Relaxed structures: amorphous Zr78Nb22

A learned potential made each cell by melting and quenching, and DFT then relaxed it at 0 K.

A cell of the glass, with its volume free (22 Nb and 78 Zr atoms), relaxed in r2SCAN:
100
Lattice="13.0496 0 0 0 13.0496 0 0 0 13.0496" pbc="T T T"
Nb 4.752 3.928 0.218
Zr 1.075 12.82 0.253
Zr 11.088 11.502 0.37
Zr 6.5 7.314 0.545
Nb 8.815 1.649 0.848
Zr 8.414 9.853 0.783
Zr 3.731 6.743 1.029
Zr 6.439 12.457 1.094
Nb 2.398 4.385 1.19
Zr 11.485 8.167 1.237
Zr 1.674 8.985 1.232
Zr 4.894 9.638 1.341
Zr 7.464 4.479 1.389
Nb 3.254 11.778 1.49
Zr 10.467 4.887 1.701
Zr 3.433 1.679 1.818
Zr 0.064 2.904 1.922
Zr 0.523 6.02 2.252
Nb 9.131 12.446 2.254
Nb 6.422 1.974 2.46
Nb 8.796 7.461 2.481
Zr 0.285 10.825 2.652
Zr 12.056 0.196 2.75
Zr 4.83 4.339 3.266
Zr 9.732 2.391 3.397
Zr 5.92 7.369 3.385
Zr 7.137 10.217 3.546
Zr 10.447 10.246 3.497
Nb 4.942 12.165 3.578
Nb 1.945 0.198 3.759
Zr 3.082 9.865 3.837
Zr 0.271 8.293 4.074
Zr 2.953 6.695 4.191
Zr 1.741 3.382 4.287
Zr 8.415 5.217 4.287
Zr 11.83 4.602 4.449
Zr 7.565 0.393 4.552
Zr 10.572 7.354 4.551
Nb 4.392 1.422 4.756
Nb 12.417 1.665 5.081
Nb 10.438 12.97 5.257
Zr 0.235 11.733 5.54
Nb 7.875 8.173 5.581
Zr 6.755 3.158 5.651
Nb 5.149 9.073 5.77
Zr 5.515 6.152 5.875
Zr 8.935 10.791 6.078
Zr 3.752 3.851 6.228
Zr 0.903 6.222 6.32
Zr 3.246 11.82 6.275
Zr 9.853 2.897 6.434
Zr 6.043 11.701 6.414
Zr 11.831 9.318 6.451
Zr 2.217 8.908 6.695
Zr 1.868 1.15 6.754
Zr 12.937 3.6 7.072
Nb 8.245 5.559 7.132
Zr 11.077 6.145 7.355
Zr 8.4 0.388 7.611
Zr 5 1.372 7.627
Zr 11.956 0.672 7.813
Nb 5.769 4.776 8.29
Zr 3.516 6.383 8.267
Zr 9.488 8.45 8.26
Zr 6.256 7.885 8.382
Zr 0.994 11.145 8.499
Zr 10.593 11.271 8.678
Zr 2.326 3.414 8.776
Zr 4.176 10.395 8.912
Zr 7.533 10.686 9.024
Zr 7.63 3.041 9.142
Nb 10.612 3.913 9.13
Nb 12.322 8.768 9.061
Zr 0.391 5.555 9.393
Nb 8.633 6.034 9.682
Zr 1.911 8.24 9.744
Zr 2.576 0.273 9.839
Zr 6.074 0.082 9.981
Zr 9.983 1.209 10.178
Zr 12.86 2.346 10.205
Zr 4.654 2.841 10.322
Zr 12.395 12.425 10.811
Zr 11.312 6.805 10.892
Nb 7.392 8.384 10.927
Zr 9.956 9.53 11.119
Zr 2.892 5.304 11.211
Zr 6.336 5.382 11.182
Zr 4.436 8.053 11.299
Zr 2.738 10.717 11.668
Zr 5.876 10.733 11.66
Zr 9.592 3.849 11.795
Zr 8.55 12.278 11.827
Zr 12.874 9.683 11.868
Zr 2.026 2.485 12.053
Nb 4.237 0.402 12.28
Nb 1.127 7.215 12.349
Zr 6.731 2.054 12.366
Zr 12.753 4.702 12.523
Zr 9.081 6.686 12.751
Zr 11.527 1.54 12.948

A cell of the glass, with its volume free (22 Nb and 78 Zr atoms), relaxed in r2SCAN:
100
Lattice="13.0447 0 0 0 13.0447 0 0 0 13.0447" pbc="T T T"
Nb 2.248 2.363 0.041
Zr 1.024 12.809 0.14
Zr 5.331 2.732 0.332
Nb 12.323 2.189 0.611
Zr 10.239 0.116 0.686
Zr 12.032 10.355 0.996
Zr 6.013 5.721 1.125
Zr 8.492 2.89 1.223
Zr 10.916 4.802 1.171
Zr 7.789 8.319 1.233
Zr 2.039 10.082 1.279
Zr 4.984 8.889 1.447
Zr 0.171 7.506 1.454
Zr 3.13 6.686 1.803
Nb 7.208 11.304 1.92
Nb 3.151 0.623 1.97
Zr 0.739 4.544 1.984
Zr 10.529 7.778 2.183
Zr 6.028 1.236 2.556
Nb 1.125 1.725 2.72
Zr 3.609 3.684 2.77
Zr 4.547 11.449 2.755
Zr 9.737 10.686 2.861
Zr 11.993 12.722 3.031
Zr 8.625 5.519 3.208
Zr 8.912 0.755 3.407
Nb 6.392 3.944 3.502
Zr 11.383 2.804 3.558
Zr 5.438 6.732 3.887
Nb 3.305 9.036 3.868
Zr 1.61 11.64 3.932
Zr 12.53 9.134 4.011
Zr 11.833 5.77 4.158
Zr 6.704 9.466 4.254
Zr 1.918 6.725 4.409
Zr 3.385 1.138 4.827
Nb 1.329 3.866 4.837
Zr 6.565 12.605 4.931
Zr 9.698 7.938 4.998
Nb 0.414 1.127 5.359
Zr 8.643 3.156 5.467
Nb 5.774 2.332 5.607
Nb 4.183 4.476 5.645
Nb 4.076 11.056 5.66
Zr 9.015 11.064 5.816
Zr 10.465 0.927 5.95
Zr 12.274 11.491 5.893
Zr 7.038 5.521 6.074
Nb 12.279 3.338 6.45
Nb 12.643 7.046 6.481
Zr 4.465 8.152 6.497
Zr 1.542 9.233 6.47
Zr 10.291 5.427 6.88
Nb 1.928 12.53 6.991
Zr 2.066 5.695 7.158
Zr 7.692 8.264 7.18
Nb 6.291 10.903 7.194
Zr 10.971 9.313 7.354
Zr 7.811 0.556 7.635
Zr 2.352 2.587 7.608
Zr 4.668 0.432 7.692
Zr 5.863 3.246 8.215
Nb 10.403 12.14 8.211
Zr 12.707 0.928 8.27
Zr 5.04 6.049 8.388
Zr 10.03 2.576 8.592
Zr 3.442 10.683 8.554
Zr 12.726 4.592 8.808
Zr 0.334 10.798 8.82
Nb 10.032 7.416 8.961
Nb 8.295 10.555 8.98
Zr 8.042 5.218 9.063
Zr 2.718 7.859 9.333
Zr 5.709 8.989 9.419
Zr 12.826 7.559 9.531
Zr 2.218 0.055 10.045
Zr 2.578 4.705 10.059
Zr 5.918 12.38 10.152
Zr 10.786 9.971 10.348
Nb 10.467 5.357 10.506
Zr 9.033 12.925 10.556
Zr 4.268 2.111 10.741
Zr 0.464 2.454 10.782
Zr 7.552 2.513 10.772
Zr 8.043 7.899 10.982
Zr 5.814 4.733 11.054
Zr 11.991 12.88 11.11
Zr 3.497 10.07 11.547
Zr 0.52 9.949 11.568
Zr 10.464 2.688 11.671
Zr 4.978 7.423 11.875
Zr 0.018 5.018 12.018
Zr 1.915 7.47 12.248
Zr 11.013 7.616 12.2
Nb 6.349 10.316 12.22
Zr 8.578 5.464 12.639
Nb 3.348 4.769 12.711
Zr 9.122 10.515 12.739
Zr 7.308 0.289 12.944
Zr 4.392 12.609 12.853

A cell of the glass, with its volume free (22 Nb and 78 Zr atoms), relaxed in r2SCAN:
100
Lattice="13.047 0 0 0 13.047 0 0 0 13.047" pbc="T T T"
Zr 3.266 12.556 0.008
Zr 10.055 7.234 0.216
Zr 0.696 1.945 0.437
Zr 6.949 7.443 0.381
Zr 8.628 4.578 0.478
Zr 8.423 1.604 0.569
Zr 1.554 9.651 0.657
Zr 10.791 12.653 0.677
Nb 6.005 12.806 1.045
Zr 8.421 10.4 1.09
Nb 12.886 4.608 1.335
Nb 4.647 5.559 1.393
Zr 5.74 2.645 1.564
Zr 10.808 2.515 1.706
Nb 2.136 6.774 1.805
Zr 12.482 7.579 1.95
Zr 0.541 12.292 2.24
Zr 2.614 3.849 2.429
Zr 4.779 8.323 2.374
Zr 3.632 11.078 2.404
Zr 3.054 1.068 2.538
Nb 11.178 10.288 2.511
Zr 6.983 5.564 2.923
Zr 9.196 7.917 2.947
Zr 8.353 12.826 2.933
Zr 10.711 5.058 3.061
Zr 6.44 10.749 3.431
Zr 0.23 2.303 3.569
Zr 1.696 8.752 3.831
Zr 10.973 0.113 3.941
Zr 8.117 2.849 3.946
Nb 5.154 3.514 4.034
Zr 5.512 0.552 4.2
Zr 0.756 5.363 4.216
Zr 3.907 6.221 4.388
Nb 9.443 10.426 4.449
Zr 11.818 7.87 4.765
Zr 6.802 7.967 4.883
Zr 12.705 10.89 4.888
Zr 9.098 5.714 5.224
Zr 2.532 12.186 5.178
Zr 2.955 2.381 5.308
Zr 10.777 2.804 5.415
Zr 4.287 9.661 5.415
Nb 6.375 5.106 5.916
Zr 8.26 0.464 6.017
Zr 12.831 0.811 6.286
Nb 9.602 8.301 6.351
Zr 7.331 10.426 6.399
Nb 5.896 2.493 6.625
Zr 11.784 5.517 6.595
Zr 1.627 6.74 6.632
Nb 1.546 9.453 6.643
Nb 3.768 4.548 6.997
Zr 10.608 11.441 7.022
Zr 0.996 3.647 7.244
Zr 5.372 12.775 7.255
Zr 8.649 3.631 7.354
Zr 4.736 7.35 7.364
Nb 0.515 11.589 7.736
Zr 2.441 0.86 7.843
Zr 7.569 7.075 7.915
Zr 12.091 8.633 7.896
Zr 3.382 10.983 8.279
Zr 10.119 0.988 8.463
Zr 8.095 11.902 8.729
Nb 9.302 9.135 8.849
Zr 11.468 3.409 8.92
Nb 10.173 6.145 8.947
Nb 7.012 1.612 8.974
Zr 6.276 4.625 8.969
Zr 5.929 9.835 9.15
Zr 2.699 8.213 9.316
Nb 12.767 0.541 9.37
Zr 4.246 2.482 9.423
Zr 0.22 5.946 9.379
Zr 3.313 5.36 9.857
Zr 0.523 9.977 10.244
Zr 10.852 11.337 10.164
Nb 2.218 0.075 10.419
Zr 0.98 2.998 10.484
Zr 5.65 7.462 10.477
Zr 5.174 12.553 10.52
Zr 8.766 3.412 10.586
Nb 11.111 7.89 10.688
Nb 8.456 6.252 10.995
Nb 3.233 10.294 11.129
Zr 8.26 9.351 11.343
Zr 10.973 1.606 11.601
Zr 8.232 12.522 11.634
Nb 6.4 1.844 11.679
Zr 11.413 4.825 11.751
Zr 5.821 4.682 11.953
Zr 0.501 7.322 12.099
Zr 0.282 12.285 12.131
Zr 3.649 2.33 12.382
Zr 3.64 7.611 12.471
Zr 2.161 4.85 12.601
Zr 11.478 9.856 12.774
Zr 5.579 10.203 12.773

A cell of the glass, with its volume free (22 Nb and 78 Zr atoms), relaxed in r2SCAN:
100
Lattice="13.0397 0 0 0 13.0397 0 0 0 13.0397" pbc="T T T"
Zr 0.069 3.187 0.527
Zr 10.275 1.052 0.77
Zr 3.025 2.138 0.82
Zr 6.763 8.552 0.785
Zr 7.43 3.106 1.002
Zr 8.627 6.237 0.958
Zr 1.6 7.228 1.023
Zr 4.266 10.083 0.986
Zr 0.351 0.247 1.068
Zr 5.316 5.27 1.136
Zr 11.278 10.874 1.154
Zr 8.341 11.68 1.309
Zr 5.889 0.273 1.405
Zr 1.202 10.157 1.603
Zr 11.35 7.848 1.657
Nb 10.222 4.245 2.149
Zr 3.063 12.493 2.441
Zr 2.528 4.563 2.483
Nb 8.857 9.185 2.543
Nb 5.034 2.659 2.832
Zr 4.02 7.625 2.841
Zr 11.708 2.062 3.148
Zr 12.651 5.166 3.212
Zr 8.413 1.653 3.32
Nb 1.587 1.789 3.36
Nb 7.658 4.619 3.449
Nb 6.92 7.258 3.371
Zr 5.885 10.202 3.538
Zr 10.428 12.518 3.544
Zr 0.369 11.941 3.769
Zr 9.937 6.693 4.047
Zr 0.428 8.021 3.954
Nb 5.047 5.191 4.218
Zr 10.949 9.821 4.229
Zr 2.794 9.997 4.335
Zr 5.02 0.104 4.616
Zr 7.881 11.911 4.583
Nb 10.396 3.937 5.116
Zr 3.465 2.891 5.336
Nb 0.455 3.199 5.334
Zr 2.487 5.93 5.28
Zr 6.479 2.703 5.436
Zr 4.926 7.956 5.746
Zr 8.097 9.055 5.753
Zr 2.122 0.072 5.94
Nb 9.804 1.176 5.919
Nb 12.44 0.73 5.955
Zr 7.766 6.045 6.071
Zr 12.651 5.485 6.489
Zr 11.044 8.142 6.557
Zr 12.998 10.722 6.616
Zr 1.266 8.03 6.922
Zr 5.856 10.975 6.907
Zr 9.91 11.43 6.884
Nb 7.251 0.402 7.06
Nb 8.602 3.328 7.229
Nb 4.57 0.906 7.345
Zr 5.006 4.827 7.268
Zr 3.091 10.422 7.268
Zr 1.49 2.233 7.93
Zr 11.556 2.818 7.922
Nb 10.201 5.493 7.993
Nb 6.38 7.986 8.045
Zr 2.052 5.108 8.431
Nb 8.965 8.021 8.535
Zr 3.624 7.704 8.718
Zr 12.468 12.828 8.727
Zr 9.213 0.702 8.915
Nb 7.595 5.499 8.991
Zr 6.531 2.689 9.104
Zr 12.137 7.206 9.154
Zr 7.762 10.625 9.318
Nb 3.757 2.583 9.425
Zr 1.123 9.902 9.411
Zr 11.009 10.041 9.352
Zr 2.572 12.599 9.371
Zr 5.78 12.915 9.76
Nb 9.454 3.521 10.008
Zr 4.764 5.362 10.144
Zr 4.578 10.124 10.193
Zr 12.585 4.396 10.353
Zr 1.528 7.048 10.893
Zr 6.927 7.83 10.883
Zr 1.433 1.856 11.044
Zr 9.802 6.423 10.985
Zr 11.45 1.556 11.083
Zr 9.834 11.965 11.422
Zr 0.085 11.868 11.518
Zr 7.982 1.226 11.737
Zr 7.17 4.776 11.699
Zr 12.485 8.84 11.925
Zr 5.137 2.35 11.983
Nb 2.252 9.859 11.981
Zr 6.605 11.152 12.147
Zr 2.532 4.631 12.17
Zr 4.159 7.463 12.294
Zr 9.433 9.219 12.273
Zr 3.47 12.552 12.26
Nb 10.104 3.811 12.552
Zr 12.16 5.873 12.944

A cell of the glass, with its volume free (22 Nb and 78 Zr atoms), relaxed in r2SCAN:
100
Lattice="13.0573 0 0 0 13.0573 0 0 0 13.0573" pbc="T T T"
Zr 5.4 11.087 0.066
Nb 9.968 12.559 0.062
Zr 11.504 4.539 0.533
Nb 1.566 5.434 0.581
Zr 9.815 7.347 0.697
Nb 9.059 2.085 0.853
Zr 12.967 7.988 0.852
Zr 1.64 0.439 0.988
Zr 8.457 10.319 1.032
Zr 6.988 0.342 1.098
Zr 2.171 10.476 1.117
Nb 11.819 1.375 1.166
Zr 6.093 3.21 1.344
Zr 8.308 4.871 1.299
Zr 3.282 2.675 1.461
Zr 4.978 6.024 1.584
Zr 12.079 11.326 1.776
Zr 4.965 8.999 2.04
Zr 0.53 3.227 2.305
Zr 2.418 7.627 2.533
Zr 4.232 12.895 2.464
Zr 12.717 6.102 2.936
Zr 7.494 7.922 3.013
Zr 9.552 12.793 2.969
Nb 3.156 4.707 3.298
Zr 6.653 11.219 3.285
Nb 9.62 6.081 3.394
Zr 10.227 9.064 3.419
Zr 10.695 3.424 3.512
Zr 7.846 2.089 3.678
Zr 1.403 12.036 3.701
Zr 0.146 9.133 3.813
Zr 12.236 0.958 4.134
Nb 5.164 2.25 4.211
Zr 6.78 4.965 4.238
Zr 2.389 1.933 4.42
Zr 3.513 9.892 4.569
Zr 4.602 6.94 4.733
Nb 11.628 11.38 4.712
Zr 1.158 4.578 5.323
Nb 3.638 12.589 5.336
Zr 11.451 6.267 5.403
Zr 6.475 9.37 5.646
Zr 8.877 11.092 5.621
Zr 1.667 7.517 5.739
Zr 6.484 12.97 5.87
Zr 9.637 1.184 5.992
Nb 4.16 4.166 5.985
Zr 8.541 7.304 6.022
Zr 9.232 4.359 6.359
Zr 11.687 8.977 6.476
Zr 1.198 10.601 6.451
Zr 11.946 3.091 6.731
Zr 1.047 0.544 6.802
Zr 6.824 2.851 6.771
Nb 4.055 1.602 6.975
Nb 6.01 5.894 7.216
Zr 11.379 12.168 7.4
Zr 4.446 8.713 7.464
Nb 3.004 5.948 7.771
Zr 0.047 5.964 7.954
Nb 6.478 10.933 8.128
Zr 3.665 11.834 8.144
Zr 1.638 3.349 8.18
Zr 9.267 9.653 8.201
Nb 8.359 12.584 8.361
Zr 10.207 6.454 8.49
Zr 1.89 8.527 8.799
Nb 6.042 1.157 8.933
Zr 9.345 2.308 8.882
Nb 7.569 4.861 9.043
Zr 7.131 7.862 9.119
Zr 4.671 3.795 9.15
Zr 12.415 1.411 9.255
Zr 0.807 11.62 9.274
Zr 12.016 9.074 9.393
Nb 11.702 4.092 9.748
Zr 2.784 1.197 9.914
Zr 4.394 6.8 9.969
Zr 10.592 12.068 10.225
Zr 4.439 9.732 10.423
Nb 5.579 12.303 10.481
Zr 1.465 5.751 10.653
Nb 9.183 7.982 10.917
Zr 7.946 10.576 10.974
Nb 8.092 0.354 11.258
Zr 7.068 2.803 11.347
Zr 9.294 4.993 11.329
Zr 11.739 6.694 11.322
Zr 1.03 9.336 11.503
Zr 10.606 2.103 11.637
Nb 2.751 11.849 11.563
Zr 6.39 5.58 11.787
Zr 12.945 12.565 11.998
Zr 0.813 2.842 12.066
Zr 3.755 4.356 12.119
Zr 4.506 1.169 12.296
Zr 11.079 9.797 12.289
Zr 6.668 8.25 12.604
Zr 3.434 7.798 12.679
